Relaxed structures: amorphous SiO2/HfO2 with an oxide layer of 50% Ac and 50% Sm

Each slab has the added oxide between SiO2 below and HfO2 above. Learned potentials melted, quenched and relaxed it. DFT then relaxed only its middle, for up to 12 steps.

A slab (Ac4Hf24O108Si24Sm4), relaxed in r2SCAN:
164
Lattice="10.5 0 0 0 10.5 0 0 0 29" pbc="T T F"
O 4.413 2.258 5.021
O 3.94 5.146 5.071
O 2.058 3.404 5.21
O 4.41 7.723 5.325
O 5.436 10.142 5.412
O 2.868 0.084 5.481
O 1.858 6.798 5.48
O 9.622 7.086 5.529
Si 3.628 3.621 5.555
O 0.536 1.276 5.718
O 7.02 7.79 5.686
Si 4.308 0.776 5.769
Si 3.434 6.524 5.807
O 0.703 9.109 5.899
Si 5.616 8.594 5.976
Si 0.883 2.815 6.139
O 10.113 3.799 6.05
O 7.891 5.193 6.159
Si 0.564 7.515 6.157
Si 1.424 10.497 6.218
Si 8.194 6.815 6.28
Si 8.693 3.921 6.824
O 8.135 2.381 6.871
O 3.928 3.719 7.143
O 4.317 1.161 7.361
O 3.536 6.479 7.417
O 5.439 8.671 7.593
O 1.507 2.741 7.655
O 1.609 0.13 7.84
O 0.491 7.145 7.753
O 6.822 0.281 7.889
O 8.406 7.182 7.861
Si 4.563 2.6 8.098
Si 7.302 1.797 8.155
O 6.127 2.892 8.196
O 8.848 4.271 8.384
Si 1.221 1.483 8.642
Si 6.03 9.64 8.743
Si 9.74 7.282 8.799
Si 3.208 6.417 9.048
O 10.285 0.876 9.297
O 9.873 8.768 9.435
O 8.071 1.834 9.55
O 2.239 5.137 9.506
O 4.182 2.835 9.621
O 2.508 7.744 9.734
O 7.165 8.995 9.662
O 4.895 10.229 9.718
O 4.66 6.309 9.778
O 2.273 1.224 9.889
O 0.476 3.042 9.894
Si 8.535 4.813 9.88
O 9.537 6.162 10.001
O 7.023 5.271 10.123
Si 9.504 2.164 10.316
Si 1.432 4.205 10.592
Si 10.038 9.948 10.618
Si 3.32 2.079 10.723
O 8.896 3.641 10.946
Si 5.819 6.059 10.889
Si 2.247 8.421 11.222
O 1 9.509 11.22
Si 7.247 8.816 11.261
Si 4.738 10.227 11.334
O 9.6 0.956 11.481
O 2.559 3.3 11.465
O 6.519 7.412 11.488
O 4.213 1.207 11.748
O 3.627 9.15 11.719
O 8.804 9.1 11.673
O 0.782 4.946 11.82
O 6.237 9.949 11.969
O 5.263 5.315 12.185
O 1.916 7.338 12.347
Sm 10.255 6.675 12.807
Ac 3.022 4.996 13.4
O 8.177 6.682 13.564
Ac 8.128 1.093 13.859
O 8.423 3.391 14.031
Sm 6.847 4.83 13.964
O 4.717 3.507 14.166
O 0.823 5.616 14.614
O 3.209 6.946 15.026
O 10.203 8.023 15.029
O 9.956 1.412 15.319
O 6.18 7.823 15.256
Hf 8.202 7.51 15.407
O 8.174 9.626 15.413
O 6.276 1.678 15.58
Hf 1.368 7.251 15.776
Ac 10.015 3.732 15.988
O 5.695 5.067 15.967
O 8.337 5.516 15.982
Hf 4.875 3.066 16.067
Hf 4.757 6.945 16.193
O 3.071 4.042 16.455
O 1.723 9.109 16.586
Sm 10.088 10.184 16.669
Ac 6.337 10.139 16.949
O 4.387 8.616 17.397
O 4.222 1.107 17.511
O 7.811 7.532 17.528
O 1.313 6.476 17.599
O 1.253 0.942 17.8
Sm 7.048 5.152 17.914
Hf 2.807 10.146 17.949
O 8.331 0.464 17.956
O 4.521 6.113 18.045
O 5.547 3.382 18.096
O 8.474 3.443 18.128
Hf 2.632 4.884 18.23
O 0.872 3.822 18.267
O 10.015 8.833 18.887
Hf 8.202 1.893 19.251
Hf 4.603 2.139 19.319
Hf 1.262 2.216 19.346
Hf 0.957 7.53 19.406
Hf 4.676 7.666 19.377
Hf 8.156 7.983 19.422
O 2.736 8.75 19.376
O 6.299 8.905 19.366
O 3.052 3.435 19.512
O 2.921 0.91 19.804
O 6.345 1.237 19.828
O 6.507 6.393 19.828
O 9.99 1.356 19.906
O 2.73 6.242 19.871
O 9.776 6.468 19.872
O 1.128 2.285 21.493
O 4.629 2.283 21.491
O 8.13 2.283 21.491
O 1.128 7.536 21.5
O 4.628 7.534 21.495
O 8.133 7.532 21.498
O 1.131 5.01 21.693
O 4.629 5.009 21.691
O 8.132 5.008 21.691
O 1.131 10.258 21.69
O 4.631 10.257 21.688
O 8.135 10.256 21.69
Hf 2.881 0.872 21.976
Hf 6.383 0.871 21.975
Hf 9.882 0.872 21.977
Hf 2.88 6.124 21.983
Hf 6.382 6.121 21.982
Hf 9.881 6.124 21.984
Hf 1.13 3.536 23.079
Hf 4.63 3.534 23.076
Hf 8.131 3.534 23.077
Hf 1.131 8.788 23.083
Hf 4.631 8.787 23.079
Hf 8.133 8.786 23.081
O 2.883 2.241 23.446
O 6.381 2.242 23.444
O 9.878 2.24 23.449
O 6.378 7.493 23.45
O 2.879 4.682 23.506
O 6.381 4.682 23.504
O 9.881 4.681 23.506
O 2.886 7.493 23.455
O 9.879 7.491 23.459
O 2.88 9.934 23.503
O 6.383 9.934 23.502
O 9.883 9.933 23.506

A slab (Ac4Hf24O108Si24Sm4), relaxed in r2SCAN:
164
Lattice="10.5 0 0 0 10.5 0 0 0 30" pbc="T T F"
O 0.461 9.756 5.348
O 0.655 1.933 5.453
O 9.621 7.134 5.543
O 3.019 0.403 5.78
O 9.746 4.379 5.847
Si 1.363 0.512 5.957
Si 9.87 8.713 6.041
O 8.379 9.39 6.031
Si 10.28 2.947 6.438
Si 9.252 5.818 6.491
O 5.738 10.232 6.46
Si 4.124 10.233 6.838
O 7.651 5.815 6.896
O 3.642 8.702 6.898
O 8.962 2.128 6.976
O 4.944 6.432 6.974
Si 7.14 9.61 7.088
O 2.16 6.698 7.437
O 0.056 8.493 7.494
O 1.25 0.537 7.573
Si 3.674 7.267 7.609
Si 6.43 6.566 7.689
O 0.745 3.134 7.753
O 10.139 5.967 7.847
O 6.796 8.162 7.752
Si 0.728 7.141 8.089
O 7.773 0.113 8.201
O 4.055 0.388 8.331
Si 8.644 1.46 8.428
Si 0.999 1.764 8.61
O 10.07 1.298 9.213
O 6.143 5.999 9.21
O 3.961 7.389 9.204
O 7.792 2.238 9.586
O 2.181 1.817 9.668
O 0.767 7.392 9.679
Si 3.471 0.81 9.789
Si 5.243 6.974 10.16
O 4.556 1.763 10.477
O 8.829 8.439 10.535
O 6.974 0.018 10.755
O 6.172 8.11 10.837
O 3.022 10.089 10.78
Si 10.321 7.89 10.89
Si 7.648 1.497 11.054
O 4.595 6.086 11.308
Si 7.459 9.044 11.268
O 0.637 9.133 11.581
O 8.949 1.26 11.926
O 6.556 2.37 11.941
O 10.244 6.655 11.938
Si 4.948 2.276 11.952
Si 2.134 9.639 12.087
O 4.144 3.706 12.27
Si 4.62 5.237 12.644
O 7.777 9.232 12.84
O 2.894 8.453 12.896
O 1.661 0.346 13.051
O 4.393 1.327 13.116
O 6.088 5.08 13.27
Sm 9.824 10.435 13.449
O 3.545 5.928 13.647
Si 10.131 6.688 13.554
Ac 2.203 2.587 13.885
O 8.563 6.436 13.978
Si 3.569 7.544 14.089
O 10.361 2.19 14.234
O 10.473 8.156 14.174
O 7.975 3.524 14.273
O 5.09 7.947 14.352
Ac 5.974 10.386 14.387
O 0.627 5.797 14.453
Si 6.639 4.367 14.607
Si 9.008 2.522 15.042
O 8.366 0.998 15.239
O 5.566 3.466 15.393
Si 8.083 6.792 15.483
O 2.724 7.634 15.518
O 6.91 5.618 15.729
O 4.24 9.978 15.827
O 7.579 8.267 15.859
O 2.334 1.799 16.032
Hf 0.772 7.297 16.023
O 0.286 9.24 16.358
O 9.314 3.281 16.453
O 9.356 6.474 16.506
Sm 2.324 10.15 16.853
Ac 5.276 8.096 16.997
O 1.231 5.128 17.254
O 6.355 10.235 17.426
Ac 8.775 10.16 17.447
Sm 5.847 4.01 17.573
Hf 9.687 4.768 17.716
Sm 2.007 2.865 17.861
O 3.747 4.515 18.344
O 7.751 5.134 18.314
O 1.17 7.625 18.271
O 0.896 0.793 18.369
O 6.861 2.296 18.474
O 3.848 9.767 18.638
O 4.055 2.071 18.835
O 10.439 3.219 18.859
Hf 2.314 5.898 18.929
O 3.901 7.146 18.893
Hf 5.484 0.538 19.026
O 7.303 7.795 18.967
O 0.123 5.72 19.599
O 7.49 0.342 19.821
O 9.643 9.448 19.944
O 5.904 4.275 20.149
Hf 7.327 5.897 20.152
Hf 0.325 7.794 20.189
Hf 0.598 0.512 20.256
O 2.204 4.285 20.308
Hf 3.696 8.538 20.314
Hf 7.484 2.515 20.351
Hf 4.083 3.339 20.381
Hf 7.438 8.936 20.544
O 1.784 9.406 20.465
O 5.467 9.561 20.536
Hf 0.129 3.913 20.671
O 8.619 4.304 20.677
O 1.984 1.789 20.932
O 5.58 1.837 20.928
O 9.421 1.809 20.919
O 2.16 6.962 20.859
O 5.836 6.993 20.988
O 8.906 7.125 20.956
O 0.373 3.032 22.561
O 3.87 3.033 22.558
O 7.372 3.034 22.559
O 0.375 8.284 22.555
O 3.873 8.283 22.556
O 7.375 8.285 22.555
O 0.372 0.505 22.755
O 3.872 0.506 22.751
O 7.374 0.508 22.753
O 0.369 5.756 22.755
O 3.873 5.757 22.754
O 7.37 5.756 22.753
Hf 2.122 1.62 23.043
Hf 5.623 1.621 23.041
Hf 9.124 1.621 23.044
Hf 2.121 6.87 23.039
Hf 5.622 6.872 23.04
Hf 9.12 6.87 23.041
Hf 0.371 4.284 24.145
Hf 3.871 4.284 24.143
Hf 7.369 4.284 24.143
Hf 0.372 9.532 24.142
Hf 3.872 9.534 24.141
Hf 7.373 9.535 24.141
O 2.122 2.988 24.516
O 5.621 2.988 24.513
O 9.123 2.989 24.516
O 2.121 8.238 24.51
O 5.624 8.24 24.511
O 9.122 8.239 24.512
O 2.123 0.179 24.569
O 5.621 0.18 24.565
O 9.121 0.181 24.57
O 2.121 5.43 24.566
O 5.621 5.43 24.568
O 9.118 5.43 24.569

A slab (Ac4Hf24O108Si24Sm4), relaxed in r2SCAN:
164
Lattice="10.5 0 0 0 10.5 0 0 0 30" pbc="T T F"
O 3.448 8.718 5.332
O 0.634 7.739 5.487
O 6.03 9.548 5.462
O 8.596 8.468 5.82
O 4.009 0.845 5.928
Si 4.506 9.771 6.043
O 7.993 0.663 6.093
Si 2.166 7.961 6.058
O 9.42 3.087 6.212
Si 7.485 9.611 6.234
O 9.349 5.873 6.303
O 2.666 6.396 6.284
O 3.148 3.468 6.396
Si 9.773 7.464 6.376
O 10.472 0.589 6.478
Si 9.185 1.55 6.771
Si 3.411 1.947 6.991
Si 9.834 4.478 7.017
Si 2.521 4.906 6.992
O 0.948 4.583 7.166
O 1.863 9.152 7.172
Si 1.078 0.036 7.533
O 2.069 1.305 7.649
O 4.611 9.432 7.641
O 7.209 9.273 7.797
O 10.144 7.732 7.953
O 4.399 2.02 8.288
O 3.348 5.159 8.349
O 8.902 1.745 8.371
O 9.188 4.302 8.506
Si 5.838 8.989 8.595
O 0.243 10.16 8.873
O 5.655 7.423 8.984
Si 10.289 8.648 9.332
Si 9.147 2.974 9.403
Si 4.229 2.147 9.901
Si 3.121 4.988 9.94
O 5.94 9.794 9.978
O 0.043 2.749 10.156
O 0.765 7.751 10.228
O 3.349 3.445 10.292
O 6.475 5.169 10.328
Si 5.629 6.541 10.343
O 1.657 5.377 10.399
O 9.105 9.002 10.411
O 5.684 2.47 10.536
O 3.563 0.843 10.599
O 8.066 3.173 10.57
O 4.122 6.055 10.677
Si 6.629 3.704 11.043
Si 1.11 6.592 11.312
O 6.101 7.602 11.505
Si 6.155 9.264 11.489
O 9.412 0.929 11.653
Si 0.007 2.124 11.652
Si 9.098 9.85 11.829
O 1.43 1.509 11.903
Si 2.85 0.792 12.081
O 10.437 5.862 12.222
O 7.486 9.897 12.153
O 2.014 7.282 12.416
O 5.057 9.781 12.488
O 6.415 3.74 12.635
O 10.09 3.23 12.751
O 2.515 10.028 13.048
O 3.679 1.73 13.12
O 9.833 9.301 13.131
Si 0.321 4.576 13.33
Sm 5.965 1.236 13.528
O 1.879 4.445 13.587
Ac 4.006 7.772 13.553
O 4.864 5.551 14.101
Si 5.973 4.385 14.191
Sm 0.229 7.402 14.208
O 10.147 5.212 14.655
Hf 2.904 0.733 14.812
O 5.332 3.023 14.812
O 7.32 4.755 14.91
O 4.639 0.156 15.233
O 7.304 1.043 15.246
O 2.343 7.41 15.255
O 8.943 8.053 15.423
Sm 9.153 10.486 15.393
O 10.253 1.886 15.817
Ac 2.839 4.85 15.867
O 1.518 10.154 15.865
O 2.883 2.152 16.236
Ac 8.828 4.108 16.547
Sm 5.431 1.954 16.879
O 0.382 7.357 16.902
Si 9.294 7.751 16.972
Hf 1.973 8.562 16.956
Hf 1.109 2.136 17.246
O 0.839 4.011 17.179
O 4.689 4.066 17.179
O 3.802 8.362 17.502
O 9.234 9.341 17.499
O 8.61 6.525 17.729
O 7.192 2.681 18.068
O 10.161 1.495 18.52
O 3.073 5.745 18.653
O 1.288 9.444 18.738
O 5.97 6.163 18.764
O 6.075 9.436 18.779
Hf 4.968 7.84 19.032
Hf 4.753 4.587 19.068
O 1.891 2.425 19.343
O 4.853 2.461 19.284
Hf 9.855 10.077 19.318
O 8.409 0.754 20.147
Hf 7.052 2.438 20.063
O 8.821 3.548 20.066
O 8.767 8.605 20.084
Ac 8.063 6.085 20.205
Hf 10.484 2.502 20.288
Hf 2.146 5.854 20.449
O 3.446 7.712 20.388
Hf 2.222 9.265 20.545
Hf 7.05 9.642 20.482
O 3.433 0.274 20.557
Hf 3.393 2.225 20.625
O 6.238 4.205 20.733
O 3.518 4.344 20.774
O 0.551 0.526 20.913
O 0.746 4.355 20.894
O 0.921 7.563 20.928
O 6.151 7.818 20.905
O 6.035 0.836 21.011
O 7.318 2.449 22.576
O 2.068 2.46 22.575
O 2.071 5.948 22.569
O 7.32 5.952 22.573
O 7.321 9.446 22.575
O 2.07 9.451 22.574
O 4.793 2.449 22.768
O 10.041 2.454 22.766
O 4.795 5.949 22.765
O 10.044 5.952 22.762
O 4.795 9.448 22.766
O 10.046 9.454 22.768
Hf 0.659 0.705 23.058
Hf 5.909 0.699 23.059
Hf 0.661 4.203 23.056
Hf 5.91 4.2 23.058
Hf 0.662 7.7 23.053
Hf 5.913 7.698 23.059
Hf 3.325 2.451 24.157
Hf 8.575 2.451 24.159
Hf 3.326 5.948 24.154
Hf 8.578 5.949 24.156
Hf 3.326 9.448 24.156
Hf 8.576 9.449 24.157
O 2.032 0.706 24.528
O 7.282 0.7 24.529
O 2.033 4.206 24.531
O 7.284 4.203 24.529
O 2.034 7.7 24.525
O 7.285 7.701 24.532
O 4.472 0.697 24.581
O 9.723 0.702 24.584
O 4.475 4.199 24.582
O 9.726 4.201 24.581
O 4.475 7.698 24.582
O 9.726 7.699 24.578

A slab (Ac4Hf24O108Si24Sm4), relaxed in r2SCAN:
164
Lattice="10.5 0 0 0 10.5 0 0 0 30" pbc="T T F"
O 0.962 0.732 5.538
O 6.463 9.793 5.484
O 8.982 10.395 5.545
O 8.366 7.775 5.722
O 3.79 0.089 5.766
O 9.45 2.54 5.786
O 7.145 3.904 5.865
Si 9.97 1.032 6.146
O 9.337 5.275 6.095
Si 7.912 9.303 6.063
O 4.889 5.607 6.168
O 4.597 8.189 6.213
Si 5.062 9.721 6.322
Si 2.286 0.317 6.402
O 4.737 3.018 6.409
Si 8.681 3.822 6.433
Si 5.747 4.28 6.6
Si 9.066 6.73 6.777
Si 4.341 6.861 7.074
O 0.046 7.358 7.107
O 1.889 9.407 7.114
O 2.49 1.681 7.276
O 2.732 6.909 7.419
Si 3.699 2.698 7.598
Si 1.471 7.931 7.671
O 7.829 9.237 7.697
O 9.979 0.842 7.761
O 5.452 10.163 7.862
O 8.011 6.479 8.037
O 8.748 3.639 8.053
O 3.157 4.156 8.139
O 6.177 4.528 8.151
O 5.326 6.929 8.383
O 4.516 2.015 8.817
O 0.675 4.201 8.777
Si 6.609 5.971 8.758
Si 6.807 9.943 8.752
O 7.735 0.682 9.268
Si 9.381 0.809 9.259
O 1.268 8.157 9.255
Si 9.718 3.701 9.353
Si 2.147 4.268 9.429
O 9.802 2.192 9.968
O 10.094 10.101 10.035
O 6.387 9.073 10.058
Si 4.146 2.397 10.353
O 2.586 2.99 10.354
O 6.682 5.815 10.362
O 9.235 4.667 10.485
O 2.345 5.534 10.452
Si 0.637 8.955 10.522
O 5.157 3.627 10.781
O 4.126 1.275 11.445
Si 5.786 4.935 11.436
O 1.873 9.63 11.365
O 10.382 7.981 11.507
Si 5.896 9.247 11.586
O 4.588 5.961 11.878
Ac 8.784 6.424 11.869
O 4.353 8.975 11.874
Si 2.939 5.797 11.951
O 6.464 0.148 12.174
O 2.496 7.262 12.535
O 6.695 8.091 12.459
Si 2.831 8.879 12.458
O 6.63 4.73 12.794
O 2.827 4.613 13.053
Ac 2.88 1.762 13.372
Si 6.365 0.661 13.705
O 9.777 5.307 13.73
O 2.654 9.69 13.854
Si 6.94 8.197 14.081
O 5.08 1.469 14.17
O 7.72 1.333 14.278
O 8.475 7.911 14.304
Sm 4.777 5.143 14.368
O 6.424 9.687 14.582
Ac 8.45 3.679 14.805
O 5.965 7.165 14.86
Sm 10.26 6.857 15.206
O 3.658 3.407 15.649
O 6.288 4.076 15.644
O 1.677 1.399 15.691
O 1.947 7.344 15.653
Sm 1.988 9.607 16.309
Sm 7.669 0.267 16.395
O 4.141 6.14 16.375
O 9.557 5.356 16.673
O 8.64 2.246 16.828
Hf 2.079 2.935 16.841
Si 2.599 6.409 16.796
O 10.294 8.775 16.768
Hf 5.486 7.732 16.856
Hf 5.275 3.021 16.956
O 1.716 5.032 16.951
O 7.412 8.463 17.147
O 4.247 9.208 17.065
O 5.811 1.159 17.302
O 3.482 2.719 18.245
O 0.595 3.033 18.241
O 2.534 7.212 18.196
Hf 9.121 8.468 18.301
O 1.905 0.025 18.445
O 8.934 0.084 18.413
Hf 10.427 5.138 18.433
O 5.905 3.938 18.547
O 5.472 6.903 18.607
Hf 9.292 2.28 18.695
Ac 4.301 0.18 19.148
O 9.825 6.852 19.119
O 8.903 4.103 19.287
O 7.44 1.813 19.878
O 1.781 5.177 19.931
O 7.331 8.796 19.871
Hf 3.016 3.479 20.219
Hf 2.873 6.992 20.176
Hf 8.216 0.02 20.342
Hf 6.566 3.621 20.311
Hf 6.244 7.157 20.349
Hf 1.116 10.494 20.278
O 2.139 1.766 20.506
O 1.978 8.719 20.534
O 9.864 9.272 20.51
O 9.928 1.401 20.565
O 4.79 2.329 20.649
O 4.33 5.364 20.722
O 4.613 8.45 20.669
O 7.058 5.447 20.777
O 3.184 0.087 22.337
O 8.437 0.093 22.323
O 3.185 3.577 22.344
O 8.437 3.589 22.323
O 3.187 7.075 22.337
O 8.439 7.087 22.321
O 0.462 0.089 22.533
O 5.708 0.089 22.521
O 0.463 3.587 22.536
O 5.71 3.587 22.527
O 0.465 7.09 22.528
O 5.711 7.085 22.517
Hf 4.59 1.837 22.823
Hf 9.847 1.839 22.815
Hf 4.592 5.335 22.822
Hf 9.848 5.339 22.811
Hf 4.594 8.835 22.814
Hf 9.849 8.839 22.812
Hf 1.93 0.085 23.924
Hf 7.178 0.09 23.906
Hf 1.928 3.584 23.928
Hf 7.181 3.59 23.908
Hf 1.929 7.085 23.922
Hf 7.181 7.089 23.903
O 3.221 1.83 24.301
O 6.029 1.839 24.342
O 8.468 1.843 24.28
O 0.777 5.339 24.348
O 3.22 5.334 24.296
O 6.03 5.342 24.342
O 8.469 5.343 24.275
O 0.778 8.837 24.349
O 3.221 8.831 24.285
O 6.03 8.839 24.336
O 8.469 8.84 24.273
O 0.778 1.837 24.352

A slab (Ac4Hf24O108Si24Sm4), relaxed in r2SCAN:
164
Lattice="10.5 0 0 0 10.5 0 0 0 30" pbc="T T F"
O 3.967 4.629 5.376
O 3.258 1.998 5.612
O 1.226 3.705 5.668
O 4.621 7.228 5.709
Si 2.859 3.557 5.971
O 6.643 5.344 6.039
Si 5.016 5.669 6.123
O 9.648 1.973 6.44
O 9.304 4.615 6.419
O 6.356 9.007 6.374
O 3.869 9.921 6.428
O 8.404 7.239 6.477
Si 10.417 3.417 6.65
Si 4.815 8.59 6.643
O 8.76 9.915 6.601
Si 8.084 5.656 6.804
Si 3.644 0.997 6.858
Si 7.81 8.662 7.006
Si 8.967 0.831 7.388
O 5.014 1.647 7.447
O 2.965 3.715 7.583
O 4.716 5.544 7.701
O 7.546 1.38 7.947
O 2.458 1.23 8
O 0.539 3.223 8.169
O 4.599 8.04 8.172
O 8.011 5.58 8.432
O 2.336 6.853 8.357
Si 2.073 2.758 8.535
Si 6.07 1.26 8.594
Si 3.93 6.607 8.599
O 7.625 8.585 8.639
O 9.85 0.458 8.683
O 5.637 10.237 8.962
O 10.43 6.488 9.156
O 0.984 8.976 9.248
Si 1.225 7.396 9.402
O 6.006 2.36 9.727
Si 9.093 5.697 9.651
Si 6.649 9.284 9.778
Si 0.299 10.29 9.854
O 2.452 3.138 10.046
O 9.337 4.127 10.017
O 4.074 6.137 10.132
O 1.544 0.562 10.563
O 7.472 10.365 10.65
O 5.749 8.417 10.823
O 1.782 7.167 10.915
O 8.626 6.356 11.084
O 9.862 9.908 11.152
Si 5.965 2.701 11.272
O 9.083 1.907 11.407
Si 8.842 3.495 11.409
Si 3.061 6.323 11.393
Si 3.07 3.36 11.535
O 4.678 3.663 11.488
O 7.219 3.708 11.64
Si 8.625 0.359 11.651
O 3.694 9.895 11.883
Si 2.324 0.385 12.021
O 2.588 4.881 11.979
Si 4.76 8.685 12.108
O 5.899 1.474 12.251
O 2.789 1.959 12.306
O 3.979 7.235 12.421
O 9.616 4.37 12.56
Si 9.118 6.03 12.657
O 8.379 0.119 13.214
O 10.238 7.013 13.21
O 1.407 10.293 13.167
O 5.763 8.905 13.383
Ac 5.658 5.05 13.649
O 7.937 5.837 13.721
Sm 10.071 9.184 13.941
Sm 6.317 1.062 14.311
O 3.901 3.846 14.262
O 6.93 3.174 14.905
Si 6.401 8.427 14.865
O 7.995 8.392 15.084
O 5.676 7.047 15.319
Ac 9.417 4.162 15.402
O 5.958 9.707 15.783
O 0.908 2.729 15.875
O 10.159 10.174 15.956
Sm 3.166 3.193 16.112
O 4.987 1.703 16.202
O 8.611 1.944 16.622
Hf 0.167 1.278 16.985
Hf 6.616 2.744 17.008
O 5.086 4.285 17.148
O 7.745 4.626 17.109
Sm 6.245 6.233 17.352
Ac 8.216 9.677 17.49
O 1.937 0.278 17.611
O 2.652 4.871 17.619
O 10.224 4.886 17.606
Ac 4.463 10.218 17.759
O 6.577 1.02 18.236
O 6.36 8.326 18.458
O 10.138 8.138 18.634
O 10.012 0.246 18.722
O 2.882 8.396 18.727
O 2.917 2.708 18.754
O 10.229 2.72 18.753
Hf 1.22 4.277 18.909
O 6.579 3.447 19.034
Hf 8.702 4.371 19.002
Hf 1.141 9.473 18.995
Hf 4.253 4.326 19.081
O 5.051 6.177 19.441
O 7.889 6.18 19.494
O 4.654 0.69 20.068
O 2.667 5.328 20.067
O 10.303 5.293 20.071
Hf 6.487 1.76 20.235
Hf 3.136 7.227 20.323
Hf 9.814 7.168 20.326
Hf 6.488 7.52 20.298
Hf 9.916 1.559 20.409
O 1.361 0.366 20.48
O 8.112 0.678 20.498
Hf 2.925 1.689 20.488
O 1.261 3.015 20.838
O 4.615 3.194 20.813
O 8.451 3.191 20.763
O 1.22 8.095 20.758
O 4.737 8.348 20.899
O 8.235 8.356 20.875
O 2.997 1.929 22.499
O 6.494 1.931 22.497
O 9.992 1.928 22.494
O 2.996 7.179 22.497
O 6.49 7.179 22.499
O 9.995 7.178 22.494
O 2.998 4.456 22.69
O 6.491 4.457 22.691
O 9.996 4.454 22.689
O 2.997 9.705 22.69
O 6.493 9.707 22.689
O 9.995 9.706 22.689
Hf 1.247 3.34 22.977
Hf 4.744 3.338 22.981
Hf 8.243 3.34 22.979
Hf 1.245 8.591 22.976
Hf 4.745 8.589 22.98
Hf 8.244 8.591 22.978
Hf 2.997 0.675 24.081
Hf 6.495 0.676 24.081
Hf 9.996 0.678 24.079
Hf 2.997 5.925 24.081
Hf 6.494 5.925 24.083
Hf 9.996 5.926 24.078
O 1.242 7.219 24.448
O 8.246 7.217 24.448
O 1.241 1.971 24.451
O 4.748 1.969 24.457
O 8.247 1.97 24.454
O 1.248 4.777 24.504
O 4.743 4.775 24.512
O 8.244 4.776 24.505
O 4.745 7.218 24.455
O 1.247 10.03 24.502
O 4.746 10.027 24.508
O 8.244 10.028 24.505

A slab (Ac4Hf24O108Si24Sm4), relaxed in r2SCAN:
164
Lattice="10.5 0 0 0 10.5 0 0 0 30" pbc="T T F"
O 2.502 4.258 5.261
O 5.231 5.897 5.484
O 10.445 3.09 5.68
Si 3.899 4.96 5.911
O 7.493 2.953 6.105
O 7.966 6.501 6.14
O 4.702 3.563 6.239
Si 1.437 3.488 6.274
Si 9.06 3.06 6.62
Si 6.396 6.218 6.628
O 0.376 6.528 6.653
O 2.119 2.193 6.939
O 3.147 6.063 6.884
Si 6.14 3.351 6.988
Si 9.309 6.097 7.023
O 9.16 4.525 7.265
O 5.918 7.503 7.483
O 1.319 4.409 7.634
O 6.425 4.864 7.565
Si 1.668 5.991 7.574
O 9.197 1.808 7.654
O 5.834 2.175 8.057
O 5.696 10.062 8.222
O 3.481 0.656 8.303
Si 2.323 1.757 8.491
O 9.209 6.753 8.471
Si 6.169 8.598 8.643
Si 5.029 0.92 8.722
O 7.749 8.847 8.834
O 0.892 1.212 9.013
Si 9.854 1.72 9.136
O 1.892 6.64 9.053
Si 8.821 7.863 9.55
O 9.997 3.297 9.693
O 2.924 2.506 9.866
O 10.335 8.31 9.931
O 5.475 8.183 10.012
O 8.979 0.885 10.144
Si 0.937 7.145 10.294
O 5.053 1.034 10.36
O 0.292 5.714 10.829
O 8.194 7.245 10.909
Si 3.568 1.434 11.043
Si 10.096 4.228 10.999
O 3.856 6.416 11.046
O 2.618 0.102 11.223
O 5.804 4.463 11.285
Si 4.858 7.574 11.358
O 1.737 7.994 11.415
O 8.587 4.368 11.614
Sm 7.661 0.933 11.831
Sm 3.624 4.45 11.925
O 0.59 3.394 12.053
Si 2.578 9.212 12.065
O 7.233 9.417 12.065
Si 7.058 4.249 12.213
O 4.113 8.739 12.245
O 3.776 2.26 12.348
Si 7.606 7.901 12.284
O 6.086 7.195 12.429
O 6.869 2.747 12.903
O 8.528 7.671 13.581
O 1.932 9.381 13.568
Si 0.545 3.542 13.691
O 6.959 5.056 13.653
O 8.943 0.655 13.804
O 0.728 5.134 13.893
O 3.648 5.356 14.004
O 9.477 3.229 14.131
O 1.464 2.804 14.742
Sm 5.38 6.702 14.67
Hf 6.223 3.322 14.821
Sm 10.137 9.22 14.753
Si 9.008 1.837 14.909
O 4.656 2.297 15.134
Si 2.667 9.248 15.088
O 3.866 10.312 15.145
Ac 9.019 5.712 15.184
Hf 2.064 5.971 15.21
O 3.263 7.718 15.231
O 0.472 7.169 15.328
O 7.617 2.238 15.637
O 6.008 4.889 15.998
Si 4.106 1.142 16.084
O 10.044 1.416 16.079
O 1.488 9.615 16.091
O 6.401 7.597 16.444
O 8.736 8.927 16.438
O 2.771 1.66 16.838
Hf 1.006 2.816 16.841
O 10.03 4.329 16.833
O 2.252 4.872 16.859
O 5.154 0.617 17.208
Si 7.737 7.947 17.241
O 8.438 6.506 17.614
Ac 9.277 0.221 18.323
O 0.702 1.533 18.432
Ac 5.894 5.143 18.47
O 7.428 8.796 18.642
Ac 2.479 10.35 18.655
O 3.977 3.635 18.797
O 4.462 8.867 18.79
O 0.754 3.823 18.869
O 7.975 3.99 18.893
Hf 9.642 5.157 18.863
O 0.444 9.111 18.895
Hf 5.834 10.374 18.93
Hf 2.44 5.003 18.968
O 7.242 1.256 19.262
O 0.931 6.337 19.266
O 3.793 6.355 19.308
O 4.585 0.903 19.929
O 9.158 6.681 20.2
O 6.134 6.695 20.385
Hf 0.467 7.943 20.421
O 9.47 1.486 20.515
Hf 0.641 2.526 20.47
Hf 4.013 2.651 20.542
Hf 7.846 2.75 20.479
Hf 4.369 7.857 20.465
O 2.284 1.466 20.632
Hf 7.679 7.935 20.589
O 2.431 8.695 20.83
O 5.923 3.591 20.877
O 9.534 4.04 20.914
O 2.414 4.086 20.924
O 5.995 9.262 20.932
O 9.341 9.145 21.004
O 0.676 2.758 22.613
O 4.173 2.758 22.614
O 7.675 2.76 22.613
O 0.677 8.008 22.615
O 4.174 8.008 22.616
O 7.678 8.009 22.615
O 0.68 0.034 22.809
O 4.179 0.034 22.81
O 7.68 0.035 22.807
O 0.681 5.285 22.81
O 4.18 5.285 22.809
O 7.681 5.287 22.807
Hf 2.43 4.17 23.099
Hf 5.93 4.171 23.097
Hf 9.43 4.172 23.097
Hf 2.429 9.421 23.101
Hf 5.929 9.422 23.099
Hf 9.429 9.421 23.1
Hf 0.68 1.507 24.197
Hf 4.18 1.507 24.198
Hf 7.681 1.508 24.196
Hf 0.682 6.756 24.2
Hf 4.182 6.755 24.2
Hf 7.681 6.756 24.199
O 2.43 0.359 24.624
O 5.931 0.36 24.622
O 9.43 0.359 24.623
O 2.426 2.8 24.572
O 5.927 2.801 24.568
O 9.427 2.801 24.569
O 2.433 5.608 24.624
O 5.932 5.61 24.623
O 9.431 5.61 24.623
O 2.427 8.05 24.575
O 5.927 8.051 24.571
O 9.43 8.051 24.573
